Relaxed crystal structures

Fe2O(O2)2 (I422), relaxed in r2SCAN+U:
{"group": "I422", "cell": {"a": 4.578, "c": 10.106}, "sites": [["Fe", "4e", 0, 0, 0.1753], ["O", "2a", 0, 0, 0], ["O", "8j", 0.1103, 0.6103, 0.25]]}

FeO3 (C2/m), relaxed in r2SCAN+U:
{"group": "C2/m", "cell": {"a": 7.03, "b": 6.411, "c": 4.953, "beta": 130.51}, "sites": [["Fe", "4e", 0.25, 0.25, 0], ["O", "4g", 0, 0.3903, 0], ["O", "4h", 0, 0.1135, 0.5], ["O", "4i", 0.1366, 0, 0.1153]]}

FeO3 (Imma), relaxed in HSE06:
{"group": "Imma", "cell": {"a": 5.581, "b": 6.001, "c": 4.884}, "sites": [["Fe", "4a", 0, 0, 0], ["O", "4e", 0, 0.25, 0.1851], ["O", "8g", 0.25, 0.6342, 0.25]]}

Fe2O(O2)2 (Imm2), relaxed in r2SCAN+U:
{"group": "Imm2", "cell": {"a": 5.624, "b": 6.517, "c": 4.491}, "sites": [["Fe", "4d", 0, 0.2271, 0], ["O", "2a", 0, 0, 0.2152], ["O", "8e", 0.2537, 0.1111, 0.7162]]}

FeO3 (I222), relaxed in r2SCAN+U:
{"group": "I222", "cell": {"a": 4.407, "b": 4.666, "c": 10.353}, "sites": [["Fe", "4i", 0, 0, 0.175], ["O", "4e", 0.1716, 0, 0], ["O", "8k", 0.1176, 0.605, 0.2311]]}
